Relaxed surfaces of Fe3Ni3Pt2 (Pmmm)

Miller indices refer to the conventional cell with roughly a = 3.6 Å, b = 3.7 Å, c = 7.2 Å. A slab's termination, or an adsorbate's site, needn't be the most stable one. Unless it was free, the lattice is the bulk crystal's, which may come from another functional.

A (112) slab with S added as an adsorbate (24 Fe, 24 Ni, 16 Pt and 1 S atoms, net moment 101.6 μB), relaxed in r2SCAN with the first 32 atoms held:
65
Lattice="-10.3923 0 0 -5.1671 -9.025 0 0 0 20.6228" pbc="T T F"
Fe -10.277 -3.016 5.823
Fe -5.08 -3.016 5.823
Fe -11.672 -5.279 5.901
Pt -9.06 -5.281 5.865
Fe -6.476 -5.279 5.901
Pt -3.864 -5.281 5.865
Pt -6.381 -0.754 5.928
Pt -1.185 -0.754 5.928
Fe -8.957 -0.629 5.929
Fe -3.761 -0.629 5.929
Ni -12.955 -7.526 5.968
Ni -10.279 -7.53 5.966
Ni -7.759 -7.526 5.968
Ni -5.083 -7.53 5.966
Ni -7.651 -3.04 5.969
Ni -2.455 -3.04 5.969
Ni -10.394 -4.45 7.937
Ni -5.198 -4.45 7.937
Ni -15.512 -8.986 8.028
Ni -12.912 -9 8.016
Ni -10.316 -8.986 8.028
Ni -7.716 -9 8.016
Fe -14.227 -6.782 7.973
Fe -9.031 -6.782 7.973
Pt -11.627 -6.748 8.015
Pt -6.431 -6.748 8.015
Fe -7.802 -4.513 8.01
Fe -2.606 -4.513 8.01
Pt -9.094 -2.197 7.978
Fe -6.501 -2.198 8.012
Pt -3.898 -2.197 7.978
Fe -1.304 -2.198 8.012
Pt -14.194 -8.26 10.144
Fe -11.587 -8.267 10.107
Fe -6.393 -8.248 10.129
Fe -5.101 -5.966 10.141
Fe -10.284 -5.946 10.098
Pt -11.658 -3.712 10.106
Fe -9.057 -3.679 10.145
Pt -6.46 -3.726 10.123
Ni -10.367 -1.46 10.103
Ni -7.767 -1.476 10.093
Ni -5.178 -1.46 10.102
Ni -2.576 -1.473 10.095
Pt -8.991 -8.259 10.154
Ni -12.894 -6.01 10.185
Ni -7.689 -6.013 10.197
Fe -3.865 -3.689 10.153
Ni -10.483 -7.393 12.142
Ni -5.091 -7.518 12.25
Fe -11.637 -5.164 12.231
Pt -9.084 -5.159 12.239
Ni -10.331 -2.919 12.155
Ni -7.818 -2.926 12.157
Ni -5.131 -2.917 12.157
Ni -2.625 -2.914 12.157
Fe -9.145 -0.812 12.192
Fe -3.969 -0.765 12.205
Pt -6.541 -0.682 12.198
Pt -1.339 -0.708 12.182
Fe -12.984 -7.441 12.306
Pt -3.822 -5.16 12.261
Fe -6.448 -5.109 12.303
Fe -7.882 -7.462 12.363
S -6.331 -6.75 13.859

A (112) slab with S added as an adsorbate (24 Fe, 24 Ni, 16 Pt and 1 S atoms, net moment 101.5 μB), relaxed in r2SCAN with the first 32 atoms held:
65
Lattice="-10.3923 0 0 -5.1671 -9.025 0 0 0 20.6228" pbc="T T F"
Fe -10.277 -3.016 5.823
Fe -5.08 -3.016 5.823
Fe -11.672 -5.279 5.901
Pt -9.06 -5.281 5.865
Fe -6.476 -5.279 5.901
Pt -3.864 -5.281 5.865
Pt -6.381 -0.754 5.928
Pt -1.185 -0.754 5.928
Fe -8.957 -0.629 5.929
Fe -3.761 -0.629 5.929
Ni -12.955 -7.526 5.968
Ni -10.279 -7.53 5.966
Ni -7.759 -7.526 5.968
Ni -5.083 -7.53 5.966
Ni -7.651 -3.04 5.969
Ni -2.455 -3.04 5.969
Ni -10.394 -4.45 7.937
Ni -5.198 -4.45 7.937
Ni -15.512 -8.986 8.028
Ni -12.912 -9 8.016
Ni -10.316 -8.986 8.028
Ni -7.716 -9 8.016
Fe -14.227 -6.782 7.973
Fe -9.031 -6.782 7.973
Pt -11.627 -6.748 8.015
Pt -6.431 -6.748 8.015
Fe -7.802 -4.513 8.01
Fe -2.606 -4.513 8.01
Pt -9.094 -2.197 7.978
Fe -6.501 -2.198 8.012
Pt -3.898 -2.197 7.978
Fe -1.304 -2.198 8.012
Pt -14.187 -8.267 10.139
Fe -11.581 -8.27 10.109
Pt -8.993 -8.268 10.147
Fe -6.393 -8.264 10.117
Fe -5.089 -5.957 10.118
Fe -10.283 -5.947 10.111
Pt -11.662 -3.712 10.114
Fe -9.051 -3.681 10.148
Pt -6.442 -3.712 10.122
Ni -10.371 -1.466 10.104
Ni -7.762 -1.479 10.094
Ni -5.169 -1.466 10.114
Ni -2.578 -1.484 10.102
Ni -12.888 -6.011 10.189
Ni -7.698 -6.003 10.177
Fe -3.856 -3.685 10.155
Ni -10.444 -7.406 12.157
Ni -5.227 -7.429 12.165
Fe -11.598 -5.18 12.227
Fe -6.431 -5.198 12.226
Ni -5.189 -2.963 12.21
Ni -2.539 -2.965 12.208
Ni -10.317 -2.928 12.151
Ni -7.812 -2.926 12.157
Fe -9.155 -0.801 12.196
Pt -6.56 -0.66 12.199
Pt -1.311 -0.665 12.193
Fe -12.998 -7.447 12.292
Fe -7.803 -7.43 12.288
Pt -9.029 -5.176 12.259
Pt -3.829 -5.212 12.262
Fe -3.963 -0.71 12.27
S -3.86 -2.342 13.816

A (112) slab (24 Fe, 24 Ni and 16 Pt atoms, net moment 101.9 μB), relaxed in r2SCAN with the first 32 atoms held:
64
Lattice="-10.3923 0 0 -5.1671 -9.025 0 0 0 20.6228" pbc="T T F"
Fe -10.277 -3.016 5.823
Fe -5.08 -3.016 5.823
Fe -11.672 -5.279 5.901
Pt -9.06 -5.281 5.865
Fe -6.476 -5.279 5.901
Pt -3.864 -5.281 5.865
Pt -6.381 -0.754 5.928
Pt -1.185 -0.754 5.928
Fe -8.957 -0.629 5.929
Fe -3.761 -0.629 5.929
Ni -12.955 -7.526 5.968
Ni -10.279 -7.53 5.966
Ni -7.759 -7.526 5.968
Ni -5.083 -7.53 5.966
Ni -7.651 -3.04 5.969
Ni -2.455 -3.04 5.969
Ni -10.394 -4.45 7.937
Ni -5.198 -4.45 7.937
Ni -15.512 -8.986 8.028
Ni -12.912 -9 8.016
Ni -10.316 -8.986 8.028
Ni -7.716 -9 8.016
Fe -14.227 -6.782 7.973
Fe -9.031 -6.782 7.973
Pt -11.627 -6.748 8.015
Pt -6.431 -6.748 8.015
Fe -7.802 -4.513 8.01
Fe -2.606 -4.513 8.01
Pt -9.094 -2.197 7.978
Fe -6.501 -2.198 8.012
Pt -3.898 -2.197 7.978
Fe -1.304 -2.198 8.012
Pt -14.185 -8.266 10.148
Fe -11.581 -8.264 10.117
Pt -8.988 -8.266 10.147
Fe -6.385 -8.264 10.117
Fe -5.082 -5.951 10.116
Fe -10.278 -5.95 10.116
Pt -11.653 -3.715 10.113
Pt -6.457 -3.715 10.113
Ni -10.369 -1.461 10.111
Ni -7.768 -1.478 10.099
Ni -5.173 -1.462 10.111
Ni -2.572 -1.478 10.098
Ni -12.881 -6.015 10.192
Ni -7.687 -6.014 10.191
Fe -9.053 -3.679 10.156
Fe -3.857 -3.681 10.156
Ni -10.435 -7.422 12.162
Ni -5.238 -7.421 12.163
Fe -11.606 -5.18 12.232
Fe -6.41 -5.181 12.231
Ni -10.325 -2.934 12.161
Ni -7.805 -2.931 12.165
Ni -5.129 -2.935 12.161
Ni -2.609 -2.93 12.164
Fe -9.161 -0.807 12.199
Fe -3.965 -0.806 12.199
Pt -6.541 -0.681 12.202
Pt -1.344 -0.681 12.202
Fe -13.003 -7.444 12.306
Fe -7.808 -7.444 12.305
Pt -9.023 -5.178 12.265
Pt -3.826 -5.179 12.266
